Relaxed surfaces of Mn2FeCr3O8 (R-3m)

Miller indices refer to the conventional cell with roughly a = 6.1 Å, c = 14.9 Å. A slab's termination, or an adsorbate's site, needn't be the most stable one. Unless it was free, the lattice is the bulk crystal's, which may come from another functional.

A (01-12) slab (18 Cr, 6 Fe, 12 Mn and 48 O atoms), relaxed in r2SCAN+U with the first 30 atoms held:
84
Lattice="5.9729 0 0 -0.0596 11.9939 0 0 0 27.0074" pbc="T T F"
Mn 2.919 4.479 11.382
Mn 2.889 10.476 11.382
O 1.29 1.513 12.316
O 4.582 1.504 12.321
O 1.261 7.51 12.316
O 4.552 7.501 12.321
Cr 5.92 2.99 12.447
Fe 5.891 5.98 12.439
Cr 5.89 8.987 12.447
Fe 5.861 11.977 12.439
O 1.281 4.481 12.567
O 4.563 4.46 12.567
O 1.252 10.478 12.567
O 4.533 10.457 12.567
Mn 2.931 1.505 13.49
Mn 2.901 7.502 13.49
O 5.904 3.153 14.445
O 5.874 9.15 14.445
O 5.903 5.82 14.464
O 5.873 11.817 14.464
Cr 1.429 4.495 14.564
Cr 4.411 4.485 14.565
Cr 1.399 10.492 14.564
Cr 4.381 10.482 14.565
O 2.916 3.155 14.66
O 2.919 5.83 14.683
O 2.886 9.152 14.66
O 2.889 11.827 14.683
Mn 5.9 1.477 15.625
Mn 5.87 7.474 15.625
O 1.694 4.51 8.125
O 4.195 4.517 8.124
O 1.532 10.489 8.053
O 4.282 10.501 8.058
O 1.614 1.367 8.327
O 4.281 1.396 8.315
Fe 2.948 3.053 8.306
Cr 2.941 5.973 8.298
O 1.571 7.573 8.334
O 4.266 7.596 8.318
Mn 5.894 9.047 8.307
Mn 5.875 11.991 8.259
Fe 2.905 9.054 8.368
Cr 2.899 11.928 8.352
Mn 5.93 4.514 9.082
O 2.956 0.173 10.246
O 2.957 2.827 10.249
O 2.925 6.155 10.201
Cr 1.454 1.522 10.336
Cr 4.474 1.518 10.329
Cr 1.422 7.468 10.34
Cr 4.443 7.473 10.332
O 2.925 8.808 10.295
O 5.943 0.214 10.378
O 5.946 2.869 10.437
O 5.911 6.125 10.408
O 5.917 8.784 10.413
O 4.162 4.501 16.512
O 1.494 4.501 16.616
O 1.538 10.514 16.595
O 4.259 10.518 16.574
Fe 2.856 2.991 16.666
Cr 2.869 5.981 16.665
Cr 2.907 11.977 16.717
O 1.591 1.465 16.773
O 4.275 1.553 16.793
O 4.241 7.403 16.785
O 1.57 7.45 16.77
Fe 2.896 9.055 16.777
Mn 5.655 4.498 17.723
Mn 5.865 10.512 17.925
O 3 0.296 18.657
Cr 1.442 1.479 18.69
Cr 4.5 1.558 18.7
O 2.922 2.887 18.75
O 2.897 6.086 18.694
Cr 4.474 7.421 18.685
Cr 1.403 7.495 18.68
O 2.964 8.672 18.697
O 5.888 8.685 18.805
O 5.925 0.305 18.861
O 0.101 2.914 18.954
O 0.073 6.071 18.96
Mn 1.834 4.488 19.271

A (11-20) slab (24 Cr, 8 Fe, 16 Mn and 64 O atoms), relaxed in r2SCAN+U:
112
Lattice="10.325 0 0 3.427 9.7987 0 0 0 26.292" pbc="T T F"
O 9.367 2.63 7.31
O 5.918 7.528 7.31
O 2.549 3.894 7.399
O 9.426 8.793 7.399
Cr 11.184 2.887 7.484
Cr 7.736 7.786 7.484
Mn 8.753 1.043 8.466
Mn 8.757 4.329 8.509
Mn 5.304 5.942 8.466
Mn 5.308 9.227 8.509
O 1.839 1.672 8.598
O 8.715 6.571 8.598
O 6.872 1.598 8.723
Cr 3.597 2.886 8.703
O 5.193 3.913 8.725
O 3.423 6.498 8.724
Cr 10.474 7.785 8.703
O 12.068 8.813 8.726
Fe 5.559 0.299 8.801
Fe 2.11 5.198 8.801
O 10.747 4.062 8.884
O 7.298 8.961 8.884
O 4.549 1.638 9.905
O 11.425 6.537 9.906
Cr 6.162 2.821 10.062
O 2.705 3.824 10.116
Cr 2.713 7.721 10.063
O 9.581 8.723 10.116
Cr 1.044 2.72 10.247
O 7.833 3.923 10.25
Cr 7.92 7.62 10.247
O 4.384 8.822 10.25
O 9.721 1.624 10.278
O 6.272 6.523 10.278
Fe 0.129 0.292 11.614
Mn 3.631 0.934 11.599
O 7.031 1.753 11.598
Cr 8.768 2.756 11.619
O 5.492 3.892 11.646
Fe 7.005 5.191 11.614
Mn 10.507 5.834 11.599
O 3.582 6.652 11.598
Cr 5.318 7.655 11.619
O 12.368 8.791 11.646
O 1.713 1.58 11.692
O 10.517 3.768 11.684
Mn 3.636 4.629 11.74
O 8.589 6.479 11.692
O 7.068 8.668 11.683
Mn 10.512 9.528 11.739
O 9.693 1.603 12.995
O 7.817 3.893 12.954
O 6.244 6.503 12.995
O 4.367 8.792 12.954
Cr 6.186 2.734 13.099
Cr 2.737 7.634 13.099
Cr 1.023 2.734 13.193
Cr 7.899 7.634 13.193
O 4.53 1.603 13.297
O 2.654 3.893 13.338
O 11.406 6.503 13.297
O 9.53 8.792 13.338
O 6.876 1.58 14.6
O 5.355 3.768 14.608
O 10.655 3.892 14.646
Mn 8.799 4.629 14.552
O 3.427 6.479 14.6
O 12.23 8.668 14.609
O 7.205 8.791 14.646
Mn 5.349 9.528 14.553
Fe 5.292 0.292 14.678
Mn 8.793 0.934 14.693
O 1.868 1.753 14.694
Cr 3.605 2.756 14.673
Fe 1.843 5.191 14.678
Mn 5.344 5.834 14.693
O 8.744 6.652 14.694
Cr 10.481 7.655 14.673
O 4.558 1.624 16.014
Cr 6.207 2.72 16.045
O 2.67 3.923 16.042
O 11.434 6.523 16.014
Cr 2.757 7.62 16.045
O 9.546 8.822 16.042
Cr 1 2.821 16.23
O 7.868 3.824 16.176
Cr 7.876 7.721 16.229
O 4.419 8.723 16.176
O 9.712 1.638 16.387
O 6.263 6.537 16.386
O 5.585 4.062 17.408
O 12.461 8.961 17.408
Fe 0.396 0.299 17.491
Fe 7.272 5.198 17.491
O 1.709 1.598 17.569
Cr 8.76 2.886 17.589
O 10.355 3.913 17.567
O 8.585 6.498 17.568
Cr 5.311 7.785 17.589
O 6.906 8.813 17.566
O 7.002 1.672 17.694
O 3.553 6.571 17.694
Mn 3.591 1.043 17.826
Mn 3.595 4.329 17.783
Mn 10.467 5.942 17.826
Mn 10.471 9.227 17.783
Cr 6.022 2.887 18.808
Cr 12.898 7.786 18.808
O 7.712 3.894 18.893
O 4.263 8.793 18.893
O 4.204 2.63 18.982
O 11.081 7.528 18.982

A (01-12) slab (18 Cr, 6 Fe, 12 Mn and 48 O atoms), relaxed in r2SCAN+U with the first 28 atoms held:
84
Lattice="5.9729 0 0 -0.0596 11.9939 0 0 0 26.0533" pbc="T T F"
O 2.953 0.158 11.382
O 2.952 2.826 11.402
O 2.923 6.155 11.382
O 2.922 8.823 11.402
Cr 1.46 1.49 11.503
Cr 4.451 1.501 11.502
Cr 1.43 7.487 11.503
Cr 4.421 7.498 11.502
O 5.937 0.161 11.598
O 5.94 2.835 11.621
O 5.907 6.158 11.598
O 5.91 8.832 11.621
Mn 2.919 4.479 12.563
Mn 2.889 10.476 12.563
O 1.29 1.513 13.496
O 4.582 1.504 13.501
O 1.261 7.51 13.496
O 4.552 7.501 13.501
Cr 5.92 2.99 13.627
Fe 5.891 5.98 13.62
Cr 5.89 8.987 13.627
Fe 5.861 11.977 13.62
O 1.281 4.481 13.747
O 4.563 4.46 13.747
O 1.252 10.478 13.747
O 4.533 10.457 13.747
Mn 2.931 1.505 14.671
Mn 2.901 7.502 14.671
O 2.96 3.252 7.413
O 5.918 5.781 7.408
O 2.93 9.249 7.413
O 5.888 11.778 7.408
O -0.002 3.227 7.455
Cr 1.472 4.507 7.499
Cr 4.446 4.519 7.48
O 2.953 5.778 7.458
O -0.032 9.224 7.455
Cr 1.442 10.504 7.499
Cr 4.416 10.516 7.48
O 2.923 11.775 7.458
Mn 5.952 1.493 8.178
Mn 5.922 7.49 8.178
Fe 2.942 2.917 9.332
Fe 2.912 8.914 9.332
Cr 2.97 0.02 9.388
O 1.636 4.513 9.383
O 4.257 4.527 9.36
Cr 2.94 6.017 9.388
O 1.606 10.51 9.383
O 4.228 10.524 9.36
O 1.564 1.458 9.473
O 4.355 1.482 9.469
O 1.534 7.455 9.473
O 4.325 7.479 9.469
Mn 5.922 4.501 10.472
Mn 5.892 10.498 10.472
O 5.908 3.162 15.601
O 5.878 9.159 15.601
Cr 1.444 4.457 15.736
O 5.91 5.834 15.712
Cr 1.414 10.453 15.736
O 5.88 11.831 15.712
O 2.931 3.163 15.772
Cr 4.41 4.468 15.752
O 2.902 9.16 15.772
Cr 4.38 10.465 15.752
O 2.912 5.799 15.852
O 2.882 11.796 15.852
Mn 5.807 1.641 16.864
Mn 5.777 7.638 16.864
O 1.573 4.349 17.767
O 4.291 4.536 17.757
Cr 2.859 5.907 17.768
O 1.543 10.346 17.767
O 4.262 10.533 17.757
Cr 2.829 11.904 17.768
Fe 2.838 2.77 17.868
Fe 2.808 8.767 17.868
O 4.165 1.328 18.037
O 4.135 7.325 18.037
O 1.361 1.076 18.128
O 1.331 7.073 18.128
Mn -0.024 5.464 18.312
Mn -0.054 11.461 18.312

A (0001) slab (12 Cr, 4 Fe, 8 Mn and 32 O atoms, net moment 0.4 μB), relaxed in r2SCAN+U with the first 30 atoms held:
56
Lattice="5.9729 0 0 -2.9512 5.1929 0 0 0 33.2405" pbc="T T F"
Fe 5.961 0.007 11.402
Mn 0.021 3.464 12.039
O 0.005 1.556 12.713
O -1.62 4.418 12.724
O 1.671 4.42 12.713
O 2.993 1.734 12.836
Cr 1.5 0.867 13.854
Cr 4.491 0.862 13.863
Cr 3.009 3.46 13.854
O -2.943 5.188 14.885
O 2.993 0.18 15.004
O 1.652 2.514 14.986
O 4.344 2.502 15.004
Mn 0.009 3.471 15.685
Fe 2.98 1.742 16.302
Mn 5.964 0.005 16.939
O 1.641 0.961 17.612
O 4.323 0.96 17.623
O 2.997 3.291 17.612
O 0.012 3.468 17.735
Cr 2.979 0.002 18.754
Cr 1.51 2.597 18.763
Cr 4.492 2.602 18.754
O 3 1.73 19.784
O 0.012 1.915 19.903
O -1.329 4.249 19.886
O 1.363 4.237 19.903
Mn 5.952 0.012 20.584
Fe -0.001 3.476 21.201
Mn 2.983 1.74 21.838
Mn 3.119 1.661 7.636
O -1.394 2.698 7.923
O -0.012 5.072 7.923
O 1.576 2.559 7.984
O -2.939 5.186 8.028
Cr 0.059 1.696 8.943
Cr -1.429 4.307 8.948
Cr 1.577 4.304 8.943
O 0.07 3.435 9.988
O 1.36 0.749 10.141
O 4.634 0.779 10.097
O 3.043 3.64 10.141
Mn 2.994 1.733 10.787
O -1.345 2.696 22.526
O 1.346 2.692 22.538
O 0.013 5.03 22.526
O 5.951 0.013 22.661
Cr -0.005 1.768 23.669
Cr -1.451 4.32 23.676
Cr 1.482 4.324 23.669
O 0.022 3.463 24.655
O 1.348 0.787 24.838
O 4.573 0.815 24.81
O 3.003 3.632 24.838
Mn 2.951 1.758 25.308
Fe 5.908 0.038 25.969

A (01-15) slab (30 Cr, 10 Fe, 20 Mn and 80 O atoms), relaxed in r2SCAN+U with the first 52 atoms held:
140
Lattice="5.9729 0 0 -0.1301 19.8842 0 0 0 27.0662" pbc="T T F"
O 1.571 6.803 11.219
O 4.262 6.822 11.21
O 4.492 16.745 11.219
O 1.211 16.764 11.21
Cr 2.928 5.422 11.738
Cr 5.849 15.364 11.738
O 4.271 4.031 12.249
O 1.22 13.973 12.249
O 1.59 4.024 12.258
O 4.511 13.966 12.258
O 2.911 8.842 12.354
O 5.833 18.784 12.354
O 5.9 8.944 12.548
O 2.848 18.886 12.548
Mn 5.93 0.891 12.698
Mn 2.879 10.833 12.698
Fe 2.928 2.7 13.014
Cr 1.419 7.678 13.016
Cr 4.41 7.687 13.01
Fe 5.85 12.642 13.014
Cr 1.358 17.629 13.01
Cr 4.34 17.62 13.016
Mn 5.912 4.524 13.315
Mn 2.861 14.466 13.315
O 2.912 6.422 13.475
O 5.833 16.364 13.475
O 5.897 6.516 13.669
O 2.845 16.458 13.669
O 1.601 1.379 13.778
O 4.292 1.398 13.769
O 1.241 11.34 13.769
O 4.522 11.321 13.778
Cr 2.958 -0.002 14.297
Cr 5.879 9.94 14.297
O 1.25 8.549 14.808
O 4.541 8.543 14.817
O 1.49 18.485 14.817
O 4.171 18.491 14.808
O 2.941 3.419 14.913
O 5.863 13.361 14.913
O 5.929 3.521 15.107
O 2.878 13.463 15.107
Mn 2.908 5.41 15.257
Mn 5.83 15.352 15.257
Cr 1.449 2.255 15.575
Cr 4.44 2.263 15.569
Fe 5.88 7.218 15.573
Cr 1.388 12.205 15.569
Cr 4.37 12.197 15.575
Fe 2.828 17.16 15.573
Mn 2.89 9.043 15.874
Mn 5.812 18.985 15.874
O 3.842 3.907 7.147
O 0.79 13.849 7.147
O -0.065 9.907 7.422
O 2.856 19.849 7.422
O 2.925 9.851 7.531
O -0.126 19.793 7.531
Mn 2.984 1.987 7.593
Mn -0.067 11.929 7.593
Fe 5.576 3.483 7.893
Fe 2.524 13.425 7.893
Cr 1.381 8.739 8.01
Cr 4.479 8.741 7.993
Cr 1.428 18.683 7.993
Cr 4.302 18.681 8.01
Mn 3.233 5.438 8.179
Mn 0.181 15.38 8.179
O 5.905 7.457 8.324
O 2.854 17.399 8.324
O 1.219 2.405 8.548
O 2.947 7.396 8.471
O 4.14 12.347 8.548
O -0.105 17.338 8.471
O 4.495 2.057 8.869
O 1.443 11.999 8.869
Cr 5.966 0.894 9.207
Cr 2.915 10.836 9.207
O 5.863 4.359 9.77
O 1.609 9.414 9.787
O 4.267 9.447 9.753
O 2.811 14.301 9.77
O 1.215 19.389 9.753
O 4.53 19.356 9.787
O 2.939 4.458 9.98
Mn 5.919 6.377 10.048
O 5.86 14.4 9.98
Mn 2.867 16.319 10.048
Cr 1.415 3.22 10.405
Fe 2.918 8.063 10.448
Cr 4.337 13.162 10.405
Fe 5.839 18.006 10.448
Cr 4.422 3.151 10.486
Cr 1.37 13.093 10.486
Mn 2.992 0.047 10.782
Mn -0.06 9.989 10.782
O 5.953 1.942 10.952
O 2.901 11.884 10.952
O 2.895 2.024 11.124
O 5.816 11.966 11.124
O 2.956 0.997 16.046
O 5.878 10.939 16.046
O 5.92 1.085 16.187
O 2.869 11.027 16.187
O 1.267 5.907 16.314
O 4.544 5.9 16.339
O 1.493 15.842 16.339
O 4.189 15.849 16.314
Cr 5.883 4.527 16.889
Cr 2.832 14.469 16.889
O 1.261 3.12 17.393
O 4.579 3.084 17.427
O 1.527 13.026 17.427
O 4.183 13.062 17.393
O 5.915 7.946 17.472
O 2.863 17.888 17.472
O 2.879 8.07 17.691
O 5.8 18.012 17.691
Mn 0.098 9.933 17.881
Mn 3.019 19.875 17.881
Fe 5.928 1.708 18.047
Fe 2.877 11.651 18.047
Cr 1.396 6.683 18.062
Cr 4.318 16.625 18.062
Cr 4.403 6.772 18.226
Cr 1.351 16.715 18.226
Mn 2.919 3.801 18.253
Mn 5.84 13.744 18.253
O 5.901 5.54 18.557
O 2.849 15.482 18.557
O 1.438 0.629 18.746
O 2.871 5.665 18.718
O 4.359 10.571 18.746
O 5.792 15.607 18.718
O 4.803 0.427 18.915
O 1.751 10.37 18.915
Cr 3.278 9.18 19.183
Cr 0.227 19.122 19.183
O 4.256 7.859 19.787
O 1.205 17.801 19.787
